Relaxed structures from a DFT study of F on S's site at the I2 stacking fault on (0001) in CdS (P63mc)

They can include metastable forms and reference structures, such as a clean host or a free molecule. Learned potentials proposed many of the starting structures, and made any amorphous part.

A guest at one site (Cd96FS95, charge +1), relaxed in r2SCAN:
192
Lattice="12.4917 -7.2121 0 0 14.4242 0 -2.082 -1.202 27.0713" pbc="T T T"
Cd 12.415 7.169 0.036
F 12.103 6.989 2.39
S 10.476 -3.672 2.534
S 6.267 -3.6 2.536
S 4.204 -0.03 2.526
S 8.375 -0.032 2.532
S 6.207 3.584 2.541
S 10.372 3.625 2.514
S 2.076 3.657 2.526
S 0.015 7.229 2.536
S 8.325 7.172 2.514
S 4.159 7.27 2.532
S 2.057 10.909 2.534
Cd 10.397 -6.078 3.311
Cd -0.066 12.045 3.31
Cd 4.19 -2.43 3.414
Cd 8.376 -2.445 3.372
Cd 6.317 1.175 3.374
Cd 10.429 1.218 3.376
Cd -0.01 4.845 3.414
Cd 8.278 4.78 3.388
Cd 4.175 4.885 3.374
Cd 6.268 8.425 3.376
Cd 2.07 8.478 3.372
Cd 2.527 1.46 3.55
S 10.46 -6.026 5.842
S 0.01 12.074 5.842
S 4.183 -2.396 5.942
S 8.354 -2.404 5.914
S 6.263 1.208 5.917
S 10.428 1.223 5.916
S 0.016 4.822 5.942
S 4.177 4.822 5.917
S 8.336 4.814 5.921
S 2.094 8.438 5.914
S 6.272 8.421 5.916
S 2.104 1.216 5.971
Cd 10.427 -3.622 6.747
Cd 10.435 3.631 6.745
Cd 8.361 7.223 6.745
Cd 2.076 10.843 6.747
Cd 6.273 -3.604 6.773
Cd -0.001 0.001 6.798
Cd 4.211 -0.004 6.808
Cd 8.353 0.005 6.764
Cd 6.256 3.613 6.774
Cd 2.101 3.65 6.808
Cd 0.015 7.236 6.773
Cd 4.18 7.233 6.764
S 6.261 -3.598 9.311
S 10.424 -3.609 9.289
S 0.02 0.012 9.318
S 4.183 0.008 9.335
S 8.346 0.008 9.304
S 2.098 3.62 9.335
S 6.26 3.615 9.312
S 10.433 3.622 9.286
S 0.014 7.223 9.311
S 4.179 7.225 9.304
S 8.353 7.226 9.286
S 2.086 10.834 9.289
Cd 8.348 -2.398 10.146
Cd 10.425 1.22 10.145
Cd 8.349 4.821 10.136
Cd 2.097 8.43 10.146
Cd 6.268 8.42 10.145
Cd 10.421 -6 10.163
Cd 4.173 -2.407 10.153
Cd 2.103 1.215 10.171
Cd 6.273 1.213 10.163
Cd 0.001 4.819 10.153
Cd 4.186 4.827 10.163
Cd 0.013 12.027 10.163
S 10.42 -6.004 12.7
S 4.171 -2.402 12.696
S 8.339 -2.398 12.691
S 2.091 1.209 12.71
S 6.258 1.209 12.704
S 10.419 1.212 12.69
S 0.004 4.815 12.696
S 4.175 4.816 12.704
S 8.34 4.816 12.682
S 2.092 8.422 12.691
S 6.258 8.419 12.69
S 0.009 12.027 12.7
Cd 8.336 -4.8 13.538
Cd 2.093 -1.199 13.544
Cd 6.255 -1.199 13.535
Cd 10.416 -1.191 13.539
Cd 0.008 2.414 13.544
Cd 4.176 2.412 13.546
Cd 8.341 2.416 13.537
Cd 2.088 6.018 13.535
Cd 6.262 6.017 13.537
Cd 10.417 6.015 13.541
Cd 0.01 9.62 13.538
Cd 4.176 9.617 13.539
S 8.333 -4.806 16.086
S 2.083 -1.2 16.091
S 6.248 -1.2 16.084
S 10.412 -1.2 16.087
S 0.001 2.405 16.091
S 4.168 2.408 16.095
S 8.334 2.411 16.085
S 2.084 6.012 16.084
S 6.254 6.014 16.085
S 10.414 6.013 16.087
S 0.004 9.621 16.086
S 4.166 9.619 16.087
Cd 6.251 -3.604 16.92
Cd 10.413 -3.604 16.93
Cd 0.002 0.002 16.93
Cd 4.165 0 16.924
Cd 8.329 0.006 16.918
Cd 2.082 3.609 16.924
Cd 6.252 3.611 16.926
Cd 10.415 3.611 16.927
Cd 0.003 7.217 16.92
Cd 4.169 7.212 16.918
Cd 8.334 7.216 16.927
Cd 2.085 10.821 16.93
S 6.25 -3.61 19.472
S 10.411 -3.612 19.483
S -0.007 -0.003 19.483
S 4.154 -0.006 19.477
S 8.325 0.004 19.471
S 2.07 3.602 19.477
S 6.247 3.608 19.479
S 10.408 3.612 19.48
S -0.002 7.219 19.472
S 4.165 7.209 19.471
S 8.331 7.209 19.48
S 2.077 10.824 19.483
Cd 8.327 -4.813 20.309
Cd 2.071 -1.198 20.322
Cd 6.243 -1.203 20.289
Cd 10.408 -1.201 20.288
Cd -0.003 2.394 20.322
Cd 4.16 2.403 20.286
Cd 8.33 2.406 20.305
Cd 2.078 6.01 20.289
Cd 6.248 6.013 20.305
Cd 10.408 6.01 20.323
Cd -0.006 9.619 20.309
Cd 4.163 9.616 20.288
S 6.236 -1.207 22.846
S 10.405 -1.205 22.844
S 4.153 2.399 22.842
S 2.072 6.006 22.846
S 4.158 9.615 22.844
S 8.324 -4.824 22.869
S 2.054 -1.193 22.885
S -0.007 2.377 22.885
S 8.33 2.405 22.864
S 6.247 6.014 22.864
S 10.399 6.005 22.887
S -0.016 9.622 22.869
Cd 6.24 -3.61 23.667
Cd 10.404 -3.604 23.666
Cd 4.159 -0.002 23.667
Cd 8.32 -0.008 23.659
Cd 2.077 3.604 23.667
Cd 6.233 3.599 23.653
Cd 10.4 3.607 23.715
Cd -0.007 7.211 23.667
Cd 4.152 7.211 23.659
Cd 8.323 7.205 23.715
Cd 2.08 10.814 23.666
Cd -0.028 -0.015 23.751
S 6.241 -3.614 26.226
S 10.407 -3.599 26.226
S 4.156 -0.004 26.228
S 8.317 -0.017 26.217
S 2.074 3.602 26.228
S 6.221 3.593 26.21
S -0.01 7.213 26.226
S 4.143 7.213 26.217
S 2.085 10.814 26.226
S -0.068 -0.038 26.342
S 10.394 3.593 26.295
S 8.308 7.207 26.295
Cd 2.082 -1.21 27.029
Cd 6.237 -1.212 27.049
Cd -0.008 2.41 27.029
Cd 8.283 2.376 27.033
Cd 2.068 6.009 27.049
Cd 6.198 5.987 27.033
Cd 8.327 -4.784 27.051
Cd 10.403 -1.197 27.055
Cd 4.149 2.397 27.059
Cd 0.02 9.605 27.051
Cd 4.164 9.609 27.055

A guest at one site (Cd96FS95, charge +1), relaxed in r2SCAN:
192
Lattice="12.4917 -7.2121 0 0 14.4242 0 -2.082 -1.202 27.0713" pbc="T T T"
Cd 0.082 -0.046 0.037
F 0.393 -0.226 2.391
S 6.291 -3.631 2.542
S 10.422 -3.558 2.526
S 4.172 -0.044 2.515
S 8.339 0.055 2.532
S 2.022 3.537 2.534
S 6.231 3.608 2.536
S 10.441 3.694 2.534
S -0.009 7.225 2.536
S 4.123 7.176 2.532
S 8.294 7.179 2.526
S 2.125 10.834 2.515
Cd 2.1 1.131 3.311
Cd 0.072 12.042 3.311
Cd 4.219 -2.435 3.388
Cd 8.323 -2.331 3.374
Cd 6.229 1.209 3.376
Cd 10.427 1.263 3.372
Cd 0.016 4.842 3.415
Cd 4.121 4.764 3.372
Cd 8.307 4.778 3.415
Cd 2.068 8.427 3.376
Cd 6.181 8.383 3.374
Cd 9.972 -5.756 3.55
S 2.037 1.182 5.843
S -0.004 12.07 5.843
S 4.162 -2.402 5.922
S 8.321 -2.394 5.917
S 6.225 1.205 5.916
S 10.403 1.222 5.914
S -0.01 4.819 5.943
S 4.144 4.805 5.914
S 8.314 4.813 5.943
S 2.069 8.432 5.916
S 6.234 8.416 5.917
S 10.394 -6 5.971
Cd 4.137 0.007 6.745
Cd 2.07 3.587 6.748
Cd 10.421 3.627 6.748
Cd 2.063 10.839 6.745
Cd 6.241 -3.603 6.774
Cd 10.397 -3.565 6.808
Cd 0.007 -0.003 6.799
Cd 8.317 0.017 6.763
Cd 6.224 3.604 6.772
Cd -0.009 7.233 6.773
Cd 4.144 7.214 6.763
Cd 8.287 7.205 6.808
S 6.238 -3.6 9.312
S 10.4 -3.596 9.335
S -0.013 0.009 9.319
S 4.144 0.009 9.287
S 8.319 0.01 9.304
S 2.073 3.599 9.29
S 6.236 3.611 9.31
S 10.412 3.618 9.289
S -0.008 7.219 9.311
S 4.152 7.217 9.304
S 8.315 7.217 9.334
S 2.065 10.832 9.287
Cd 4.149 -2.395 10.138
Cd 6.23 1.204 10.145
Cd 10.401 1.214 10.147
Cd 4.15 4.811 10.146
Cd 2.073 8.429 10.145
Cd 10.395 -6.001 10.17
Cd 8.312 -2.388 10.163
Cd 2.077 1.209 10.166
Cd 0.005 4.816 10.153
Cd 8.325 4.801 10.151
Cd 6.225 8.422 10.163
Cd -0.007 12.023 10.164
S 10.407 -6.008 12.708
S 4.157 -2.4 12.684
S 8.323 -2.4 12.704
S 2.079 1.206 12.704
S 6.239 1.202 12.69
S 10.405 1.205 12.692
S 0.002 4.812 12.697
S 4.159 4.811 12.691
S 8.326 4.806 12.694
S 2.079 8.422 12.69
S 6.239 8.418 12.704
S -0.004 12.024 12.701
Cd 8.322 -4.805 13.543
Cd 2.08 -1.2 13.541
Cd 6.237 -1.2 13.538
Cd 10.409 -1.199 13.537
Cd -0.003 2.411 13.545
Cd 4.164 2.41 13.541
Cd 8.321 2.402 13.537
Cd 2.082 6.019 13.537
Cd 6.243 6.009 13.535
Cd 10.403 6.01 13.544
Cd -0.005 9.617 13.538
Cd 4.157 9.624 13.541
S 8.33 -4.811 16.091
S 2.082 -1.202 16.088
S 6.246 -1.204 16.086
S 10.413 -1.205 16.087
S 0 2.403 16.092
S 4.169 2.406 16.089
S 8.329 2.404 16.085
S 2.086 6.012 16.085
S 6.251 6.009 16.084
S 10.41 6.009 16.091
S 0 9.617 16.086
S 4.164 9.618 16.09
Cd 6.25 -3.608 16.925
Cd 10.41 -3.608 16.931
Cd 0 -0.001 16.927
Cd 4.164 0 16.921
Cd 8.33 0 16.918
Cd 2.084 3.607 16.92
Cd 6.251 3.609 16.93
Cd 10.41 3.605 16.926
Cd 0.003 7.212 16.92
Cd 4.171 7.211 16.922
Cd 8.33 7.21 16.93
Cd 2.081 10.818 16.926
S 6.262 -3.614 19.477
S 10.413 -3.616 19.485
S 0.002 -0.006 19.48
S 4.168 -0.006 19.474
S 8.335 0.003 19.471
S 2.084 3.6 19.472
S 6.257 3.609 19.484
S 10.416 3.608 19.479
S 0.008 7.212 19.473
S 4.181 7.203 19.475
S 8.34 7.205 19.484
S 2.086 10.816 19.479
Cd 8.336 -4.822 20.323
Cd 2.085 -1.203 20.305
Cd 6.255 -1.206 20.289
Cd 10.416 -1.205 20.288
Cd 0.006 2.396 20.309
Cd 4.171 2.402 20.288
Cd 8.339 2.403 20.309
Cd 2.092 6.006 20.289
Cd 6.262 6.011 20.323
Cd 10.417 6.006 20.322
Cd 0.003 9.614 20.305
Cd 4.173 9.611 20.286
S 6.262 -1.21 22.846
S 10.419 -1.208 22.845
S 4.175 2.4 22.845
S 2.097 6.002 22.845
S 4.18 9.607 22.843
S 8.34 -4.838 22.885
S 2.086 -1.202 22.865
S 0.01 2.385 22.868
S 8.35 2.406 22.869
S 6.279 6.016 22.885
S 10.426 6.001 22.887
S 0.003 9.614 22.864
Cd 6.256 -3.611 23.668
Cd 10.421 -3.608 23.666
Cd 0.01 -0.01 23.715
Cd 4.181 -0.004 23.659
Cd 8.34 -0.005 23.667
Cd 2.093 3.599 23.667
Cd 6.254 3.599 23.666
Cd 10.425 3.603 23.715
Cd 0.013 7.201 23.659
Cd 4.174 7.207 23.668
Cd 2.1 10.808 23.653
Cd 8.361 7.194 23.751
S 6.259 -3.613 26.229
S 10.418 -3.603 26.226
S 4.19 -0.003 26.217
S 8.343 -0.002 26.226
S 2.092 3.595 26.226
S 6.248 3.598 26.226
S 0.016 7.192 26.217
S 4.177 7.205 26.229
S 2.112 10.802 26.211
S 0.025 -0.009 26.295
S 10.43 3.59 26.295
S 8.401 7.171 26.343
Cd 8.341 -4.805 27.028
Cd 2.135 -1.228 27.033
Cd 6.265 -1.207 27.049
Cd 2.096 5.997 27.049
Cd 6.251 5.999 27.029
Cd 0.05 9.584 27.033
Cd 4.184 -4.819 27.059
Cd 0.006 2.425 27.051
Cd 4.169 2.394 27.055
Cd 8.314 2.39 27.051
Cd -2.07 6.012 27.055

A guest at one site (Cd96FS95, charge +1), relaxed in r2SCAN:
192
Lattice="12.4917 -7.2121 0 0 14.4242 0 -2.082 -1.202 27.0713" pbc="T T T"
Cd 10.376 -3.587 0.007
Cd 0.054 0.032 0.044
Cd 4.11 0.032 0.044
Cd 2.082 3.544 0.044
Cd 6.279 3.626 0.008
Cd 2.082 10.78 0.007
S 6.234 -3.6 2.524
S 10.401 -3.601 2.542
S 8.317 0.007 2.525
S 6.255 3.612 2.542
S 10.422 3.612 2.524
S -0.001 7.2 2.524
S 4.165 7.2 2.525
S 8.339 7.22 2.524
S 2.082 10.809 2.542
S 0.025 0.015 2.554
S 4.139 0.015 2.554
S 2.082 3.577 2.554
Cd 10.409 -6.003 3.386
Cd 4.159 -2.408 3.385
Cd 8.314 -2.396 3.377
Cd 6.247 1.209 3.386
Cd 10.41 1.203 3.363
Cd -0.007 4.806 3.385
Cd 4.171 4.806 3.386
Cd 8.342 4.817 3.376
Cd 2.082 8.399 3.377
Cd 6.246 8.415 3.363
Cd 0.005 12.016 3.386
Cd 2.082 1.202 3.461
S 10.413 -6.011 5.924
S 4.163 -2.401 5.923
S 8.326 -2.403 5.917
S 6.243 1.202 5.923
S 10.411 1.203 5.907
S 0.002 4.806 5.923
S 4.162 4.806 5.923
S 8.331 4.81 5.917
S 2.082 8.413 5.917
S 6.247 8.415 5.907
S 0.001 12.024 5.924
S 2.082 1.202 5.978
Cd 6.246 -3.609 6.759
Cd 10.408 -3.605 6.763
Cd -0.011 -0.006 6.788
Cd 4.174 -0.006 6.786
Cd 8.332 0.002 6.756
Cd 2.082 3.619 6.787
Cd 6.25 3.609 6.762
Cd 10.41 3.604 6.76
Cd -0.003 7.214 6.759
Cd 4.167 7.215 6.756
Cd 8.326 7.214 6.76
Cd 2.082 10.816 6.763
S 6.242 -3.605 9.304
S 10.409 -3.607 9.307
S -0.003 -0.001 9.328
S 4.166 0 9.326
S 8.329 0.001 9.3
S 2.082 3.608 9.326
S 6.251 3.609 9.306
S 10.412 3.606 9.305
S -0.001 7.209 9.304
S 4.165 7.213 9.3
S 8.329 7.214 9.305
S 2.081 10.818 9.307
Cd 4.162 -2.408 10.15
Cd 8.326 -2.403 10.134
Cd 6.252 1.206 10.141
Cd 10.411 1.202 10.136
Cd -0.005 4.808 10.15
Cd 4.17 4.812 10.141
Cd 8.333 4.812 10.143
Cd 2.082 8.412 10.134
Cd 6.246 8.415 10.136
Cd 10.406 -6.007 10.152
Cd 2.082 1.202 10.153
Cd 0 12.016 10.152
S 10.409 -6.009 12.702
S 4.158 -2.402 12.699
S 8.326 -2.402 12.684
S 2.081 1.202 12.704
S 6.249 1.204 12.69
S 10.41 1.202 12.685
S -0.002 4.802 12.699
S 4.167 4.81 12.69
S 8.336 4.813 12.694
S 2.082 8.412 12.684
S 6.246 8.415 12.685
S 0.001 12.02 12.702
Cd 8.324 -4.804 13.519
Cd 2.078 -1.2 13.539
Cd 6.246 -1.201 13.516
Cd 10.407 -1.201 13.517
Cd 0 2.4 13.539
Cd 4.168 2.407 13.52
Cd 8.33 2.407 13.517
Cd 2.082 6.01 13.516
Cd 6.249 6.012 13.517
Cd 10.415 6.014 13.538
Cd 0.001 9.611 13.519
Cd 4.163 9.614 13.517
S 8.323 -4.804 16.073
S 2.075 -1.198 16.099
S 6.248 -1.202 16.071
S 10.408 -1.199 16.071
S 0 2.396 16.099
S 4.169 2.407 16.074
S 8.327 2.403 16.071
S 2.083 6.013 16.071
S 6.245 6.011 16.071
S 10.417 6.015 16.097
S 0 9.611 16.073
S 4.165 9.614 16.071
Cd 6.241 -3.603 16.902
Cd 10.404 -3.6 16.893
Cd 4.171 0.003 16.893
Cd 8.327 0.001 16.902
Cd 2.087 3.611 16.893
Cd 6.251 3.609 16.902
Cd 10.409 3.6 16.893
Cd 0 7.207 16.902
Cd 4.164 7.212 16.902
Cd 8.322 7.216 16.893
Cd 2.084 10.811 16.893
Cd 0 0.001 16.951
S 6.236 -3.6 19.459
S 10.395 -3.596 19.453
S 0 0 19.535
S 4.18 0.009 19.453
S 8.328 0.001 19.459
S 2.097 3.616 19.453
S 6.256 3.612 19.46
S 10.41 3.589 19.453
S 0 7.201 19.459
S 4.164 7.212 19.459
S 8.312 7.221 19.453
S 2.083 10.801 19.453
Cd 2.128 -1.228 20.245
Cd 0 2.458 20.245
Cd 10.364 5.984 20.246
Cd 8.316 -4.801 20.274
Cd 6.253 -1.201 20.29
Cd 10.405 -1.196 20.29
Cd 4.176 2.411 20.274
Cd 8.325 2.398 20.29
Cd 2.087 6.016 20.29
Cd 6.239 6.012 20.29
Cd 0 9.603 20.274
Cd 4.167 9.609 20.29
S 8.31 -4.797 22.831
S 2.126 -1.227 22.838
S 6.244 -1.194 22.847
S 10.404 -1.207 22.847
S 4.182 2.415 22.831
S 8.336 2.402 22.847
S 0 2.455 22.838
S 2.088 6.005 22.847
S 6.248 6.018 22.847
S 10.366 5.985 22.838
S 0 9.595 22.831
S 4.156 9.614 22.847
Cd 0 0.001 23.071
Cd 6.229 -3.596 23.675
Cd 10.371 -3.6 23.678
Cd 4.188 0.032 23.679
Cd 8.328 0.001 23.686
Cd 2.121 3.612 23.679
Cd 6.263 3.616 23.675
Cd 10.425 3.57 23.678
Cd 0 7.193 23.675
Cd 4.164 7.213 23.686
Cd 8.304 7.244 23.678
Cd 2.067 10.782 23.679
S 10.436 -3.686 26.225
S 6.222 -3.592 26.224
S 4.081 0.017 26.225
S 8.328 0 26.237
S 2.055 3.526 26.225
S 6.269 3.62 26.224
S 10.466 3.67 26.225
S 0 7.185 26.224
S 4.164 7.212 26.237
S 8.411 7.23 26.225
S 2.026 10.882 26.225
F 0 0 26.697
Cd 6.206 -1.177 27.054
Cd 10.408 -1.248 27.053
Cd 8.368 2.427 27.053
Cd 2.083 5.964 27.054
Cd 6.285 6.035 27.053
Cd 4.123 9.639 27.053

A guest at one site (Cd96FS95, charge +1), relaxed in r2SCAN:
192
Lattice="12.4917 -7.2121 0 0 14.4242 0 -2.082 -1.202 27.0713" pbc="T T T"
Cd 10.387 -3.574 0.028
Cd 6.299 3.639 0.001
Cd 2.096 10.787 0.028
Cd 12.052 6.961 0.162
S 6.224 -3.6 2.527
S 4.118 0.023 2.456
S 8.305 -0.001 2.529
S 2.076 3.559 2.456
S 6.242 3.607 2.535
S 10.401 3.598 2.53
S -0.008 7.194 2.528
S 4.149 7.197 2.529
S 8.314 7.213 2.53
S 10.395 -3.608 2.556
S -0.018 -0.008 2.583
S 2.07 10.81 2.556
Cd 10.367 -6 3.42
Cd 4.15 -2.382 3.361
Cd 8.304 -2.4 3.386
Cd 2.087 1.208 3.412
Cd 6.217 1.198 3.359
Cd 10.398 1.187 3.376
Cd 0.01 4.789 3.361
Cd 4.143 4.79 3.358
Cd 8.322 4.807 3.387
Cd 2.071 8.396 3.386
Cd 6.224 8.415 3.376
Cd -0.015 11.982 3.42
S 10.395 -6.012 5.947
S 4.153 -2.394 5.903
S 8.316 -2.406 5.924
S 2.067 1.196 5.931
S 6.225 1.195 5.9
S 10.399 1.195 5.916
S 0.001 4.798 5.903
S 4.145 4.798 5.9
S 8.319 4.806 5.925
S 2.072 8.409 5.924
S 6.232 8.413 5.916
S -0.012 12.013 5.947
Cd 6.229 -3.606 6.76
Cd 10.405 -3.597 6.767
Cd -0.016 -0.006 6.785
Cd 4.157 -0.003 6.78
Cd 8.31 0.001 6.759
Cd 2.074 3.606 6.78
Cd 6.23 3.6 6.752
Cd 10.393 3.593 6.777
Cd -0.011 7.202 6.76
Cd 4.154 7.2 6.759
Cd 8.305 7.208 6.777
Cd 2.085 10.814 6.767
S 6.236 -3.605 9.304
S 10.405 -3.603 9.31
S -0.005 0 9.323
S 4.159 0.002 9.317
S 8.32 0.001 9.304
S 2.079 3.605 9.317
S 6.24 3.606 9.297
S 10.404 3.603 9.317
S -0.006 7.208 9.304
S 4.158 7.209 9.303
S 8.319 7.213 9.317
S 2.08 10.817 9.31
Cd 8.319 -2.403 10.143
Cd 10.404 1.196 10.148
Cd 8.32 4.806 10.149
Cd 2.076 8.41 10.143
Cd 6.235 8.417 10.148
Cd 10.401 -6.006 10.152
Cd 4.159 -2.404 10.153
Cd 2.077 1.202 10.158
Cd 6.243 1.207 10.15
Cd -0.005 4.808 10.153
Cd 4.164 4.808 10.15
Cd -0.004 12.015 10.152
S 10.409 -6.007 12.7
S 4.161 -2.398 12.699
S 8.325 -2.404 12.693
S 2.084 1.206 12.704
S 6.249 1.209 12.698
S 10.412 1.2 12.696
S 0.001 4.807 12.699
S 4.17 4.812 12.698
S 8.33 4.812 12.697
S 2.078 8.416 12.693
S 6.243 8.421 12.696
S 0 12.022 12.7
Cd 8.327 -4.806 13.537
Cd 2.079 -1.198 13.538
Cd 6.246 -1.196 13.528
Cd 10.408 -1.205 13.529
Cd -0.001 2.404 13.538
Cd 4.166 2.408 13.536
Cd 8.335 2.409 13.532
Cd 2.085 6.011 13.528
Cd 6.251 6.018 13.532
Cd 10.411 6.014 13.536
Cd -0.001 9.618 13.537
Cd 4.158 9.62 13.529
S 8.336 -4.808 16.092
S 2.082 -1.193 16.092
S 6.249 -1.193 16.082
S 10.415 -1.204 16.082
S 0.005 2.404 16.092
S 4.168 2.409 16.09
S 8.344 2.415 16.086
S 2.089 6.013 16.082
S 6.26 6.023 16.086
S 10.421 6.019 16.091
S 0.002 9.627 16.092
S 4.163 9.625 16.082
Cd 6.25 -3.6 16.901
Cd 10.418 -3.604 16.923
Cd 0.005 0.006 16.936
Cd 4.166 0.004 16.919
Cd 8.335 0.007 16.903
Cd 2.084 3.61 16.919
Cd 6.255 3.614 16.901
Cd 10.417 3.622 16.935
Cd 0.005 7.217 16.901
Cd 4.171 7.219 16.903
Cd 8.343 7.215 16.935
Cd 2.086 10.829 16.923
S 6.255 -3.6 19.457
S 10.429 -3.606 19.482
S 0.014 0.011 19.5
S 4.166 0.003 19.478
S 8.342 0.01 19.459
S 2.083 3.611 19.478
S 6.261 3.618 19.456
S 10.42 3.639 19.497
S 0.008 7.221 19.457
S 4.177 7.223 19.459
S 8.359 7.209 19.498
S 2.089 10.839 19.482
Cd 8.333 -4.798 20.279
Cd 2.091 -1.189 20.328
Cd 6.261 -1.195 20.272
Cd 10.42 -1.195 20.28
Cd 0.013 2.409 20.328
Cd 4.181 2.417 20.266
Cd 8.337 2.412 20.281
Cd 2.093 6.024 20.273
Cd 6.255 6.018 20.281
Cd 0.009 9.62 20.279
Cd 4.173 9.626 20.28
Cd 10.441 6.031 20.365
S 8.328 -4.798 22.839
S 6.27 -1.197 22.83
S 10.423 -1.198 22.839
S 4.192 2.423 22.824
S 8.34 2.413 22.842
S 2.096 6.032 22.83
S 6.257 6.02 22.842
S 0.006 9.615 22.84
S 4.172 9.629 22.839
S 2.105 -1.191 22.908
S 0.019 2.422 22.908
S 10.48 6.054 22.956
Cd 4.215 0.029 23.646
Cd 2.13 3.64 23.646
Cd 10.421 3.605 23.642
Cd 8.331 7.226 23.642
Cd 6.249 -3.593 23.668
Cd 10.394 -3.589 23.664
Cd 0.079 0.049 23.721
Cd 8.345 0.007 23.662
Cd 6.264 3.619 23.672
Cd 0.01 7.212 23.668
Cd 4.176 7.228 23.662
Cd 2.086 10.8 23.664
F 0.391 0.229 26.075
S 10.438 -3.691 26.218
S 6.228 -3.606 26.22
S 8.337 -0.052 26.216
S 4.17 0.046 26.199
S 2.123 3.593 26.199
S 6.288 3.634 26.226
S 10.42 3.561 26.211
S -0.011 7.201 26.22
S 8.291 7.248 26.21
S 4.121 7.25 26.216
S 2.02 10.89 26.218
Cd 2.098 -1.128 26.996
Cd 0.069 2.386 26.996
Cd 4.119 -4.761 27.057
Cd 6.227 -1.206 27.06
Cd 8.32 2.333 27.059
Cd -2.066 5.952 27.057
Cd 2.066 6 27.061
Cd 6.178 6.043 27.059
